Relaxed structures: Cu10Sn3 with Au on 2 of 20 Cu sites and Zn on 3 of 6 Sn sites

The cell and atoms relaxed within their starting symmetry. The learned potential PET-MAD chose the sites of any additives.

The crystal (Au2Cu18Sn3Zn3), relaxed in r2SCAN:
{"group": "P3", "cell": {"a": 7.201, "c": 7.837}, "sites": [["Au", "1a", 0, 0, 0.8813], ["Au", "1c", "2/3", "1/3", 0.8874], ["Cu", "1a", 0, 0, 0.5255], ["Cu", "1b", "1/3", "2/3", 0.0716], ["Cu", "1b", "1/3", "2/3", 0.4209], ["Cu", "1b", "1/3", "2/3", 0.7342], ["Cu", "1c", "2/3", "1/3", 0.2289], ["Cu", "1c", "2/3", "1/3", 0.5516], ["Cu", "3d", 0.0241, 0.3547, 0.5774], ["Cu", "3d", 0.0456, 0.3766, 0.8998], ["Cu", "3d", 0.3396, 0.318, 0.0604], ["Cu", "3d", 0.3501, 0.3242, 0.4051], ["Sn", "3d", 0.0222, 0.3175, 0.2406], ["Zn", "3d", 0.3333, 0.3147, 0.7216]]}
